Relaxed structures from a DFT study of an N vacancy near the interface of Si4O5N2 on Si(001)

They can include metastable forms and reference structures, such as a clean host or a free molecule. Learned potentials proposed many of the starting structures, and made any amorphous part.

A periodic cell (H6N21O54Si154, charge -1), relaxed in r2SCAN:
235
Lattice="11.5491 0 0 0 11.5491 0 -0.5436 -0.5228 28.8671" pbc="T T T"
O 10.922 7.33 0.163
O 0.453 11.362 0.39
Si 10.353 11.406 0.51
Si 9.307 3.829 0.555
O 5.171 6.123 0.601
Si 4.639 7.659 0.624
Si 2.221 3.573 0.672
Si 5.224 3.228 0.825
Si 4.353 11.289 0.918
Si 9.466 7.473 0.996
Si 2.319 7.663 1.008
Si 1.885 11.374 1.321
Si 9.519 1.777 1.809
O 5.553 8.225 1.833
Si 5.467 5.252 1.996
Si 1.81 5.574 1.999
Si 9.5 9.596 1.978
Si 5.33 1.433 2.206
Si 9.364 5.526 2.203
Si 1.807 1.893 2.312
Si 5.364 9.782 2.407
Si 1.777 9.401 2.479
Si 7.493 1.709 3.257
Si 11.296 1.886 3.426
Si 7.369 5.621 3.402
Si 11.393 5.581 3.408
Si 7.527 9.688 3.4
Si 3.643 5.571 3.503
Si 11.271 9.442 3.548
Si 3.64 1.812 3.74
Si 3.614 9.51 3.88
Si 7.437 3.656 4.717
Si 7.446 7.627 4.698
Si 7.551 -0.049 4.844
Si 11.294 7.489 4.84
Si 11.326 11.46 4.792
Si 11.317 3.734 4.864
Si 3.616 3.757 4.987
Si 3.625 7.46 4.956
Si 3.592 -0.08 5.082
Si 5.618 -0.109 6.237
Si 9.446 -0.092 6.211
Si 5.597 3.7 6.228
Si 9.352 3.725 6.164
Si 1.66 7.51 6.237
Si 9.343 7.532 6.152
Si 5.601 7.55 6.205
Si 1.622 -0.099 6.278
Si 1.663 3.727 6.279
Si 1.664 9.48 7.547
Si 9.408 9.485 7.518
Si 1.674 1.802 7.627
Si 5.588 1.786 7.599
Si 9.418 1.814 7.577
Si 1.656 5.637 7.643
Si 5.61 5.635 7.583
Si 9.352 5.639 7.564
Si 5.581 9.489 7.557
Si 3.64 1.768 8.925
Si 3.647 5.64 8.931
Si 3.611 9.501 8.875
Si 7.502 9.496 8.917
Si 11.317 9.491 8.918
Si 7.499 1.774 8.95
Si 11.321 1.798 8.976
Si 7.486 5.635 8.984
Si 11.276 5.64 8.971
Si 3.628 -0.159 10.283
Si 7.492 -0.151 10.322
Si 11.338 -0.151 10.319
Si 3.648 3.685 10.274
Si 7.486 3.684 10.299
Si 11.326 3.702 10.325
Si 3.625 7.605 10.263
Si 7.497 7.595 10.296
Si 11.33 7.6 10.296
Si 9.396 3.644 11.644
Si 1.737 3.666 11.647
Si 5.562 3.689 11.643
Si 9.424 7.619 11.648
Si 5.549 7.67 11.618
Si 1.735 -0.164 11.688
Si 5.534 -0.153 11.665
Si 9.422 -0.149 11.689
Si 1.715 7.568 11.663
Si 9.451 5.622 12.853
Si 5.514 5.704 12.854
Si 5.538 1.761 13.025
Si 1.735 5.595 12.97
Si 1.723 1.759 13.064
Si 9.414 1.759 13.071
Si 1.782 9.471 13.083
Si 5.59 9.531 13.116
Si 9.42 9.504 13.086
Si 7.489 5.78 14.055
Si -0.236 5.445 14.249
Si 3.677 5.678 14.317
Si -0.205 1.706 14.444
Si 7.455 1.725 14.394
Si 3.652 1.812 14.443
Si -0.173 9.427 14.398
Si 3.693 9.462 14.533
Si 7.532 9.627 14.523
Si 7.31 3.861 15.296
Si -0.137 7.372 15.523
Si 7.513 7.553 15.604
Si -0.194 -0.238 15.816
Si 3.728 -0.101 15.822
Si -0.277 3.614 15.826
Si 3.601 3.809 15.751
Si 3.725 7.476 15.884
Si 7.617 -0.019 16.06
Si 9.064 3.862 16.741
Si 5.612 4.44 16.816
Si 9.482 7.091 16.773
Si 1.672 6.882 16.923
Si 1.742 0.167 17.028
Si 1.686 4.375 17.049
Si 5.773 6.793 16.964
H 1.717 1.665 17.053
Si 5.586 -0.052 17.304
N 9.298 5.431 17.402
Si 9.679 -0.048 17.484
O 8.314 2.763 17.783
O 1.36 7.844 18.229
O 5.377 10.097 18.204
N 5.668 1.331 18.426
O 6.042 3.941 18.361
N 9.79 7.629 18.416
O 10.245 1.108 18.539
O 1.963 3.701 18.53
O 6.295 6.956 18.52
O 9.476 10.228 18.476
Si 6.914 2.59 18.609
Si 9.729 5.996 18.934
Si 1.858 -0.069 19.359
O 11.164 5.434 19.443
Si 9.402 8.924 19.43
O 3.426 8.652 19.545
Si 4.44 9.923 19.543
N 3.576 -0.119 19.609
Si 1.818 8.363 19.683
Si 4.557 1.306 19.78
N 1.059 1.472 19.948
Si 7.165 7.03 19.89
Si 10.882 1.306 20.037
Si 1.931 3.025 20.004
N 7.815 8.641 20.019
O 7.424 2.299 20.11
N 8.518 5.89 20.112
N 1.203 9.977 20.061
N 3.5 2.524 20.526
O 1.385 7.085 20.673
O 7.558 -0.32 20.815
Si 0.477 5.683 20.805
O 10.391 9.014 20.772
O 5.419 9.682 20.806
O 10.62 -0.02 20.915
O 10.167 2.487 20.895
H 6.178 6.79 20.941
O 1.353 4.277 20.959
Si 7.023 9.721 21.07
Si 7.059 1.172 21.241
Si -0.082 10.183 21.192
N 5.376 1.165 21.343
Si 9.061 5.612 21.716
Si 3.876 1.644 22.04
N 10.792 5.836 22.021
H 2.908 0.544 22.06
O 8.657 4.133 22.228
Si 9.284 2.648 22.271
O 8.021 1.633 22.459
O 8.159 6.679 22.521
O 7.321 9.241 22.599
O 0.572 10.375 22.674
O 5.7 7.331 23.324
Si 7.274 7.773 23.291
O 3.887 2.145 23.589
O 10.224 2.421 23.555
Si 11.015 6.132 23.713
H 1.288 4.669 23.778
O 10.888 7.72 24.054
Si 1.088 10.888 24.158
O 2.602 -0.071 24.335
H 7.123 4.364 24.334
N 0.911 5.439 24.317
O 3.292 8.04 24.311
O 9.697 5.511 24.446
O 0.164 0.576 24.63
Si 4.773 7.447 24.649
Si 3.643 1.083 24.844
Si 10.581 1.679 24.947
N 7.917 7.72 24.873
N 0.979 9.467 25.104
O 5.068 0.375 25.16
N 7.166 4.927 25.172
Si 8.44 6.066 25.311
Si 11.009 8.733 25.322
O 4.647 5.975 25.354
O 9.924 9.918 25.382
Si 2.291 8.482 25.532
O 9.327 0.922 25.627
N 5.464 8.575 25.727
N 7.421 10.546 25.846
Si 7.138 8.828 25.949
O -0.469 2.822 25.962
Si 1.396 5.539 25.978
O 3.125 1.914 26.129
Si 5.784 5.118 26.171
O 1.887 7.064 26.217
Si 9.026 10.99 26.212
Si 6.084 -0.045 26.366
O 2.504 4.43 26.382
O 3.061 9.388 26.621
O 10.954 7.91 26.704
N 5.135 3.657 26.801
N 8.919 6.171 26.933
Si 3.444 3.266 27.023
N 0.051 5.266 27.03
O 6.565 1.29 27.148
Si 4.578 9.137 27.087
Si -0.359 3.624 27.362
O 6.344 6.036 27.397
Si 10.502 6.526 27.434
O 5.298 10.548 27.422
O 7.511 8.411 27.481
O 9.313 10.942 27.813
Si 6.109 2.679 27.897
Si 7.662 6.829 27.919
O 0.743 2.828 28.219
O 4.549 7.963 28.178
O 9.901 3.59 28.302
O 7.447 3.4 28.451
H 1.195 7.412 28.55
N 3.214 2.987 28.732

A periodic cell (H6N21O54Si154, charge -1), relaxed in r2SCAN:
235
Lattice="11.5491 0 0 0 11.5491 0 -0.5436 -0.5228 28.8671" pbc="T T T"
O 10.928 7.321 0.175
O 0.423 11.339 0.386
Si 9.295 3.783 0.52
O 5.142 6.151 0.532
Si 4.677 7.726 0.538
Si 10.319 11.388 0.496
Si 2.219 3.578 0.643
Si 5.217 3.245 0.792
Si 9.466 7.447 0.991
Si 2.347 7.696 0.964
Si 4.37 11.234 1.068
Si 1.854 11.364 1.297
Si 9.527 1.76 1.809
Si 5.459 5.292 1.928
O 5.505 8.119 1.899
Si 1.812 5.598 1.961
Si 9.509 9.569 1.97
Si 9.344 5.49 2.177
Si 5.334 1.497 2.259
Si 1.797 1.886 2.289
Si 1.785 9.404 2.474
Si 5.413 9.663 2.478
Si 7.513 1.713 3.27
Si 11.294 1.875 3.426
Si 7.357 5.613 3.374
Si 11.387 5.567 3.372
Si 7.571 9.655 3.425
Si 3.646 5.578 3.464
Si 11.276 9.437 3.543
Si 3.607 1.803 3.755
Si 3.6 9.53 3.911
Si 7.448 3.664 4.716
Si 7.463 7.597 4.708
Si 7.552 -0.057 4.843
Si 11.298 7.473 4.818
Si 11.328 11.451 4.791
Si 11.33 3.735 4.85
Si 3.638 7.455 4.942
Si 3.629 3.768 4.969
Si 3.585 -0.07 5.122
Si 5.626 -0.111 6.247
Si 9.448 -0.096 6.21
Si 5.606 3.695 6.222
Si 9.366 3.727 6.157
Si 1.665 7.504 6.22
Si 5.609 7.545 6.203
Si 9.36 7.52 6.152
Si 1.606 -0.102 6.296
Si 1.674 3.723 6.268
Si 1.664 9.469 7.547
Si 9.412 9.479 7.515
Si 1.676 1.805 7.631
Si 5.593 1.787 7.603
Si 9.423 1.814 7.572
Si 1.674 5.633 7.635
Si 5.618 5.629 7.58
Si 9.371 5.631 7.566
Si 5.584 9.482 7.559
Si 3.644 1.766 8.927
Si 7.506 1.774 8.949
Si 3.657 5.636 8.932
Si 3.613 9.496 8.874
Si 7.507 9.493 8.915
Si 11.319 9.485 8.919
Si 11.323 1.799 8.978
Si 7.496 5.631 8.978
Si 11.293 5.638 8.97
Si 3.631 -0.163 10.283
Si 7.496 -0.152 10.32
Si 11.343 -0.153 10.318
Si 3.654 3.682 10.276
Si 7.492 3.684 10.298
Si 11.334 3.702 10.327
Si 3.63 7.602 10.264
Si 7.502 7.591 10.293
Si 11.337 7.596 10.299
Si 9.401 3.648 11.645
Si 5.567 3.688 11.645
Si 9.427 7.616 11.647
Si 5.554 7.667 11.617
Si 1.739 -0.166 11.689
Si 5.538 -0.155 11.664
Si 9.425 -0.15 11.688
Si 1.743 3.664 11.652
Si 1.72 7.565 11.666
Si 9.45 5.623 12.857
Si 5.514 5.703 12.856
Si 5.541 1.759 13.027
Si 1.736 5.594 12.975
Si 1.727 1.756 13.068
Si 9.418 1.759 13.069
Si 1.784 9.468 13.086
Si 5.593 9.529 13.116
Si 9.423 9.502 13.084
Si 7.488 5.782 14.057
Si -0.237 5.448 14.25
Si 3.679 5.679 14.322
Si -0.203 1.705 14.445
Si 7.459 1.725 14.393
Si 3.655 1.81 14.447
Si -0.173 9.427 14.4
Si 3.696 9.459 14.535
Si 7.535 9.625 14.522
Si 7.31 3.862 15.296
Si -0.142 7.373 15.528
Si 7.511 7.553 15.608
Si -0.195 -0.239 15.818
Si 3.726 -0.104 15.824
Si -0.281 3.617 15.822
Si 3.602 3.809 15.754
Si 3.726 7.476 15.89
Si 7.617 -0.021 16.058
Si 9.063 3.865 16.743
Si 5.613 4.438 16.821
Si 9.478 7.091 16.784
Si 1.667 6.889 16.927
Si 1.739 0.162 17.033
H 1.72 1.661 17.046
Si 1.679 4.381 17.044
Si 5.774 6.793 16.976
Si 5.585 -0.057 17.304
N 9.295 5.431 17.409
Si 9.674 -0.051 17.489
O 8.312 2.758 17.771
O 1.351 7.851 18.23
O 5.377 10.094 18.202
N 5.665 1.331 18.412
O 6.048 3.936 18.36
N 9.777 7.631 18.422
O 10.241 1.108 18.535
O 1.939 3.703 18.52
O 6.298 6.952 18.527
O 9.459 10.226 18.475
Si 6.917 2.581 18.607
Si 9.72 5.999 18.947
Si 1.852 -0.069 19.368
O 11.158 5.442 19.448
Si 9.387 8.926 19.44
O 3.419 8.654 19.533
Si 4.437 9.923 19.544
N 3.573 -0.117 19.594
Si 1.813 8.367 19.687
Si 4.551 1.311 19.767
N 1.05 1.472 19.944
Si 7.159 7.029 19.91
Si 10.873 1.306 20.039
Si 1.918 3.028 19.996
N 7.804 8.641 20.032
O 7.433 2.277 20.098
N 8.514 5.892 20.125
N 1.199 9.98 20.07
N 3.49 2.531 20.495
O 1.383 7.086 20.672
O 7.543 -0.33 20.841
Si 0.47 5.688 20.813
O 10.385 9.014 20.771
O 5.407 9.681 20.809
O 10.609 -0.024 20.907
O 10.161 2.486 20.895
O 1.347 4.28 20.953
H 6.162 6.787 20.951
Si 7.009 9.71 21.097
Si 7.05 1.17 21.248
Si -0.091 10.183 21.203
N 5.365 1.186 21.329
Si 9.058 5.619 21.737
H 2.912 0.544 22.028
Si 3.857 1.663 22.018
N 10.794 5.846 22.034
O 8.662 4.133 22.234
Si 9.28 2.646 22.277
O 8.009 1.641 22.46
O 8.142 6.675 22.531
O 7.297 9.218 22.617
O 0.547 10.378 22.686
Si 7.25 7.754 23.329
O 5.685 7.308 23.386
O 3.816 2.198 23.548
O 10.22 2.403 23.555
Si 11.021 6.149 23.729
H 1.371 4.769 23.777
O 10.867 7.734 24.064
Si 1.078 10.884 24.174
O 2.582 -0.05 24.299
N 0.927 5.483 24.341
H 7.131 4.335 24.36
O 3.299 8.017 24.355
O 9.71 5.503 24.454
O 0.145 0.566 24.659
Si 4.78 7.448 24.743
Si 3.634 1.102 24.792
N 7.918 7.693 24.898
O 5.089 0.442 25.021
Si 10.557 1.667 24.957
N 0.99 9.46 25.114
N 7.184 4.895 25.2
Si 8.447 6.049 25.322
Si 11.015 8.742 25.335
O 4.655 5.942 25.401
O 9.935 9.929 25.409
O 9.293 0.921 25.633
Si 2.335 8.514 25.581
N 5.454 8.56 25.815
N 7.401 10.505 25.83
O 11.041 2.825 25.966
Si 1.423 5.576 26.001
Si 7.112 8.797 25.975
O 3.112 1.909 26.098
Si 5.799 5.085 26.196
Si 8.979 10.983 26.203
Si 5.917 -0.234 26.305
O 1.919 7.092 26.286
O 2.512 4.437 26.387
O 3.083 9.482 26.606
O 10.956 7.909 26.716
N 5.147 3.604 26.793
N 8.93 6.147 26.947
Si 3.447 3.253 26.989
N 0.069 5.272 27.041
O 6.381 1.099 27.198
Si 4.624 9.533 27.179
Si -0.362 3.634 27.353
O 6.359 5.992 27.438
Si 10.508 6.524 27.439
O 7.55 8.399 27.506
O 9.271 10.952 27.816
Si 6.087 2.553 27.856
Si 7.669 6.817 27.921
O 0.729 2.812 28.208
O 4.623 8.171 28.235
O 9.919 3.623 28.33
O 7.476 3.218 28.37
O 4.359 10.69 28.427
H 1.143 7.483 28.556
N 3.205 2.972 28.708

A periodic cell (H6N21O54Si154, charge +1), relaxed in r2SCAN:
235
Lattice="11.5491 0 0 0 11.5491 0 -0.5436 -0.5228 28.8671" pbc="T T T"
O 10.899 7.253 0.192
O 3.243 11.226 0.185
O 0.352 11.32 0.251
O 5.093 6.043 0.53
Si 10.261 11.396 0.505
Si 2.193 3.546 0.615
Si 9.297 3.809 0.555
Si 4.506 7.553 0.594
Si 4.846 11.214 0.613
Si 5.195 3.322 0.817
Si 9.446 7.421 1.011
Si 2.22 7.572 1.01
Si 1.798 11.317 1.066
O 5.554 8.086 1.726
Si 9.554 1.768 1.806
Si 5.438 5.283 2
Si 1.757 5.502 1.997
Si 9.538 9.556 1.956
Si 5.457 1.46 2.074
Si 1.827 1.801 2.175
Si 9.327 5.484 2.218
Si 5.545 9.643 2.247
Si 1.789 9.415 2.362
Si 7.563 1.698 3.234
Si 11.352 1.837 3.39
Si 11.368 5.537 3.404
Si 7.348 5.605 3.402
Si 7.612 9.642 3.379
Si 3.618 5.563 3.473
Si 11.319 9.446 3.512
Si 3.672 1.711 3.592
Si 3.674 9.569 3.696
Si 7.461 3.637 4.706
Si 7.475 7.6 4.697
Si 7.563 -0.073 4.804
Si 11.366 3.686 4.837
Si 3.684 7.512 4.844
Si 11.337 7.48 4.793
Si 11.352 11.439 4.774
Si 3.686 3.682 4.879
Si 3.638 11.442 5.024
Si 9.393 3.687 6.133
Si 9.392 7.526 6.122
Si 9.462 -0.111 6.178
Si 1.735 3.675 6.212
Si 5.621 3.662 6.197
Si 1.721 7.532 6.164
Si 5.618 7.553 6.171
Si 1.663 11.427 6.234
Si 5.644 11.422 6.211
Si 5.631 5.619 7.535
Si 9.403 5.618 7.518
Si 1.699 9.47 7.52
Si 5.602 9.478 7.541
Si 9.431 9.474 7.496
Si 1.718 1.777 7.594
Si 5.61 1.763 7.583
Si 9.437 1.79 7.555
Si 1.74 5.623 7.555
Si 3.667 1.751 8.914
Si 7.523 1.759 8.933
Si 11.355 1.778 8.939
Si 3.686 5.63 8.905
Si 7.52 5.625 8.932
Si 11.345 5.628 8.902
Si 3.636 9.493 8.862
Si 7.526 9.487 8.898
Si 11.347 9.484 8.889
Si 3.652 7.594 10.245
Si -0.182 -0.161 10.298
Si 3.651 -0.17 10.277
Si 7.514 -0.161 10.31
Si -0.18 3.695 10.278
Si 3.677 3.677 10.254
Si 7.512 3.682 10.268
Si -0.181 7.583 10.255
Si 7.523 7.579 10.267
Si 9.433 3.647 11.607
Si 1.763 3.661 11.629
Si 5.59 3.687 11.626
Si 1.739 7.561 11.645
Si 9.457 7.607 11.615
Si 5.576 7.66 11.601
Si 1.755 -0.17 11.68
Si 5.558 -0.159 11.657
Si 9.45 -0.153 11.672
Si 9.478 5.617 12.834
Si 5.533 5.699 12.845
Si 5.559 1.76 13.016
Si 9.441 1.763 13.047
Si 1.752 5.591 12.957
Si 1.742 1.757 13.054
Si 1.798 9.464 13.074
Si 5.612 9.524 13.106
Si 9.446 9.495 13.065
Si 7.514 5.779 14.038
Si -0.216 5.447 14.245
Si 3.69 5.679 14.31
Si -0.186 1.712 14.437
Si 7.481 1.729 14.379
Si 3.669 1.816 14.438
Si -0.157 9.425 14.397
Si 3.71 9.462 14.524
Si 7.556 9.624 14.509
Si 7.332 3.865 15.285
Si -0.125 7.371 15.53
Si 7.533 7.55 15.591
Si 3.611 3.814 15.749
Si -0.184 -0.231 15.813
Si 3.733 -0.099 15.819
Si -0.262 3.62 15.828
Si 3.735 7.48 15.878
Si 7.628 -0.014 16.054
Si 9.074 3.864 16.747
Si 5.627 4.449 16.801
Si 9.491 7.087 16.782
Si 1.683 6.896 16.938
Si 1.747 0.165 17.038
Si 5.786 6.803 16.954
H 1.731 1.665 17.063
Si 1.699 4.384 17.063
Si 5.589 -0.042 17.304
N 9.297 5.43 17.421
Si 9.687 -0.041 17.49
O 8.318 2.757 17.775
O 1.368 7.861 18.243
O 5.376 10.114 18.213
O 6.053 3.955 18.346
N 5.665 1.345 18.425
N 9.78 7.635 18.425
O 1.964 3.719 18.55
O 6.302 6.975 18.512
O 9.482 10.234 18.477
O 10.247 1.105 18.561
Si 6.915 2.601 18.602
Si 9.714 6.006 18.955
Si 1.849 -0.055 19.379
Si 9.398 8.935 19.436
O 11.144 5.447 19.477
N 3.569 -0.099 19.616
O 3.427 8.672 19.564
Si 4.439 9.944 19.552
Si 1.82 8.38 19.701
Si 4.55 1.325 19.778
Si 7.151 7.059 19.892
N 1.054 1.489 19.966
Si 1.923 3.045 20.025
N 7.81 8.664 20.032
Si 10.878 1.315 20.059
O 7.417 2.324 20.108
N 8.505 5.924 20.141
N 1.205 9.993 20.108
N 3.492 2.537 20.55
O 1.383 7.103 20.692
O 7.57 -0.295 20.822
Si 0.467 5.71 20.826
O 10.379 9.026 20.784
O 5.42 9.712 20.819
O 10.151 2.5 20.904
H 6.16 6.824 20.942
O 10.636 0 20.967
O 1.338 4.298 20.985
Si 7.023 9.751 21.074
Si 7.053 1.195 21.234
Si -0.093 10.184 21.225
N 5.372 1.17 21.34
Si 9.048 5.658 21.742
Si 3.881 1.637 22.045
H 2.903 0.546 22.087
N 10.781 5.906 22.051
Si 9.26 2.673 22.269
O 8.667 4.172 22.258
O 7.986 1.674 22.465
O 8.137 6.708 22.579
O 7.315 9.282 22.618
O 0.51 10.319 22.754
O 5.649 7.403 23.314
Si 7.236 7.819 23.306
O 3.934 2.098 23.619
O 10.179 2.408 23.566
H 1.358 4.827 23.733
Si 11.003 6.206 23.735
O 10.889 7.79 24.139
Si 1.006 10.889 24.213
H 7.129 4.372 24.325
N 0.897 5.499 24.333
O 3.204 8.043 24.299
O 2.511 -0.046 24.357
O 9.689 5.587 24.481
Si 4.699 7.468 24.612
O 0.047 0.542 24.703
Si 3.559 1.087 24.861
N 7.802 7.745 24.929
Si 10.454 1.652 24.957
N 7.149 4.937 25.163
O 4.887 0.258 25.331
O 4.628 5.997 25.33
Si 8.401 6.098 25.318
N 0.974 9.531 25.283
Si 10.98 8.77 25.432
O 9.819 9.899 25.493
O 9.162 0.89 25.592
Si 2.311 8.512 25.612
N 5.324 8.615 25.758
O 10.907 2.79 25.999
Si 1.37 5.573 25.987
Si 7.003 8.794 26.041
N 7.233 10.519 26.034
O 3.039 1.953 26.119
Si 5.758 5.119 26.139
O 1.857 7.097 26.286
Si 8.882 10.991 26.256
O 2.501 4.487 26.393
Si 5.886 -0.106 26.536
N 5.116 3.642 26.759
O 10.919 7.923 26.798
N 8.868 6.189 26.95
Si 4.174 9.023 26.945
Si 3.413 3.292 26.998
N 0.014 5.263 27.011
O 6.324 1.187 27.373
Si -0.399 3.625 27.35
O 6.279 6.018 27.403
Si 10.461 6.506 27.453
O 7.362 8.373 27.571
O 4.869 10.496 27.665
Si 6.066 2.726 27.919
O 9.144 11.007 27.854
Si 7.605 6.789 27.954
O 0.746 2.813 28.141
O 4.223 7.993 28.178
O 7.496 3.321 28.362
O 9.945 3.653 28.398
H 1.159 7.332 28.53
N 3.198 2.985 28.706

A periodic cell (H6N21O54Si154, charge -1), relaxed in r2SCAN:
235
Lattice="11.5491 0 0 0 11.5491 0 -0.5436 -0.5228 28.8671" pbc="T T T"
O 10.89 7.275 0.184
O 3.278 11.308 0.296
O 0.369 11.362 0.322
O 5.095 6.172 0.523
Si 4.556 7.713 0.542
Si 10.268 11.39 0.502
Si 9.279 3.787 0.562
Si 2.215 3.56 0.653
Si 5.225 3.274 0.847
Si 4.949 11.381 0.791
Si 9.429 7.444 0.997
Si 2.263 7.658 1
Si 1.846 11.369 1.125
O 5.564 8.26 1.686
Si 9.517 1.762 1.829
Si 5.429 5.331 1.937
Si 1.782 5.566 1.98
Si 9.498 9.572 1.977
Si 9.31 5.501 2.203
Si 5.385 1.533 2.302
Si 1.833 1.849 2.252
Si 1.798 9.452 2.409
Si 5.463 9.776 2.377
Si 7.533 1.753 3.302
Si 11.328 1.862 3.405
Si 7.325 5.646 3.39
Si 11.366 5.569 3.384
Si 7.564 9.669 3.424
Si 3.625 5.591 3.475
Si 11.302 9.462 3.515
Si 3.62 1.822 3.75
Si 3.651 9.524 3.801
Si 7.442 3.691 4.728
Si 7.459 7.626 4.71
Si 7.559 -0.044 4.844
Si 11.335 3.725 4.842
Si 11.311 7.497 4.803
Si 11.335 11.457 4.79
Si 3.63 7.486 4.92
Si 3.613 3.78 4.974
Si 3.607 -0.093 5.058
Si 9.369 7.543 6.14
Si 5.623 -0.104 6.23
Si 9.454 -0.084 6.208
Si 5.594 3.709 6.221
Si 9.369 3.738 6.152
Si 1.671 7.523 6.215
Si 5.598 7.562 6.194
Si 1.639 -0.105 6.265
Si 1.671 3.743 6.272
Si 1.67 9.482 7.542
Si 9.418 9.493 7.514
Si 1.688 1.806 7.61
Si 5.59 1.793 7.591
Si 9.425 1.827 7.568
Si 5.61 5.646 7.571
Si 9.385 5.649 7.555
Si 1.667 5.654 7.633
Si 5.584 9.495 7.552
Si 3.646 1.775 8.921
Si 7.505 1.784 8.94
Si 3.655 5.651 8.927
Si 3.616 9.508 8.871
Si 7.508 9.504 8.908
Si 11.325 9.499 8.916
Si 11.334 1.806 8.962
Si 7.499 5.646 8.961
Si 11.296 5.655 8.973
Si 3.633 -0.151 10.281
Si 7.497 -0.141 10.314
Si 11.347 -0.141 10.313
Si 3.655 3.694 10.269
Si 7.495 3.697 10.286
Si 11.341 3.71 10.318
Si 3.631 7.614 10.262
Si 7.505 7.602 10.285
Si 11.34 7.612 10.299
Si 1.747 3.674 11.648
Si 5.571 3.7 11.637
Si 9.406 3.653 11.633
Si 9.429 7.629 11.643
Si 5.558 7.677 11.613
Si 1.741 -0.155 11.687
Si 5.541 -0.145 11.661
Si 9.428 -0.139 11.682
Si 1.723 7.579 11.665
Si 9.457 5.63 12.846
Si 5.52 5.713 12.853
Si 5.545 1.77 13.022
Si 1.742 5.605 12.971
Si 1.729 1.766 13.064
Si 9.42 1.769 13.064
Si 1.786 9.481 13.085
Si 5.598 9.539 13.113
Si 9.425 9.514 13.081
Si 7.497 5.786 14.052
Si -0.233 5.459 14.245
Si 3.684 5.689 14.32
Si -0.201 1.713 14.441
Si 7.464 1.734 14.392
Si 3.658 1.821 14.443
Si -0.171 9.44 14.399
Si 3.7 9.469 14.532
Si 7.54 9.633 14.52
Si 7.316 3.869 15.297
Si -0.136 7.385 15.525
Si 7.521 7.559 15.602
Si -0.195 -0.228 15.822
Si 3.729 -0.094 15.822
Si -0.275 3.626 15.816
Si 3.607 3.818 15.753
Si 3.731 7.487 15.889
Si 7.623 -0.014 16.058
Si 9.071 3.871 16.741
Si 5.619 4.446 16.82
Si 9.487 7.101 16.782
Si 1.672 6.9 16.927
Si 1.742 0.164 17.035
Si 1.682 4.391 17.039
Si 5.783 6.8 16.966
H 1.723 1.662 17.069
Si 5.592 -0.048 17.296
N 9.309 5.438 17.406
Si 9.678 -0.047 17.499
O 8.325 2.768 17.782
O 1.351 7.857 18.236
O 5.387 10.102 18.198
N 5.676 1.335 18.416
O 6.054 3.944 18.363
N 9.79 7.635 18.428
O 1.932 3.711 18.519
O 6.32 6.964 18.517
O 9.474 10.229 18.491
O 10.238 1.099 18.568
Si 6.925 2.591 18.608
Si 9.739 6 18.941
Si 1.857 -0.069 19.37
Si 9.406 8.927 19.45
O 11.173 5.445 19.454
O 3.429 8.658 19.528
Si 4.443 9.929 19.532
N 3.58 -0.113 19.594
Si 1.824 8.369 19.69
Si 4.557 1.315 19.762
Si 7.178 7.028 19.896
N 1.055 1.473 19.953
Si 1.918 3.031 19.989
N 7.821 8.642 20.044
Si 10.882 1.298 20.062
O 7.434 2.287 20.106
N 8.531 5.885 20.119
N 1.216 9.981 20.097
N 3.491 2.533 20.487
O 1.402 7.088 20.679
Si 0.488 5.692 20.815
O 10.4 9.015 20.789
O 5.412 9.684 20.801
O 7.546 -0.322 20.853
O 10.165 2.479 20.916
H 6.184 6.773 20.934
O 10.642 -0.022 20.96
O 1.355 4.279 20.96
Si 7.011 9.716 21.089
Si -0.07 10.174 21.233
N 5.362 1.193 21.336
Si 7.046 1.179 21.25
Si 9.082 5.616 21.725
H 2.912 0.541 22.034
Si 3.845 1.671 22.004
N 10.81 5.859 22.036
O 8.685 4.139 22.25
Si 9.28 2.641 22.291
O 7.996 1.653 22.471
O 8.189 6.695 22.517
O 7.269 9.221 22.621
O 0.561 10.333 22.737
O 5.692 7.222 23.245
Si 7.246 7.739 23.284
O 3.764 2.228 23.529
O 10.209 2.369 23.575
Si 11.029 6.142 23.734
H 1.296 4.656 23.774
O 10.946 7.726 24.12
O 3.22 7.865 24.199
Si 1.087 10.872 24.214
O 2.598 -0.062 24.337
H 7.16 4.305 24.343
N 0.903 5.404 24.331
O 9.698 5.533 24.452
Si 4.723 7.31 24.54
O 0.129 0.532 24.7
Si 3.621 1.142 24.775
N 7.853 7.683 24.879
O 5.114 0.522 24.953
Si 10.511 1.616 24.975
N 7.185 4.872 25.18
N 1.039 9.474 25.22
O 4.642 5.851 25.279
Si 8.424 6.05 25.315
Si 11.039 8.732 25.402
Si 2.374 8.418 25.527
O 9.887 9.867 25.452
O 9.227 0.842 25.588
N 5.371 8.462 25.624
N 7.278 10.478 25.883
O 10.954 2.76 26.014
Si 1.38 5.509 25.99
Si 7.014 8.756 25.951
O 3.116 1.902 26.107
Si 5.782 5.048 26.151
O 1.865 7.034 26.235
Si 8.909 10.93 26.221
Si 5.901 -0.084 26.254
O 2.494 4.409 26.399
N 5.133 3.598 26.795
O 10.955 7.895 26.772
Si 4.219 9.042 26.763
N 8.89 6.172 26.94
Si 3.438 3.241 27.022
N 0.022 5.235 27.026
O 4.74 10.575 26.999
O 6.386 1.154 27.181
Si -0.389 3.598 27.38
O 6.299 6 27.376
Si 10.479 6.495 27.454
O 7.382 8.369 27.488
O 9.178 10.93 27.824
Si 6.077 2.596 27.9
Si 7.611 6.799 27.92
O 4.258 8.1 28.084
O 0.748 2.801 28.191
O 7.486 3.245 28.368
O 9.928 3.62 28.394
H 1.136 7.402 28.542
N 3.214 2.966 28.731
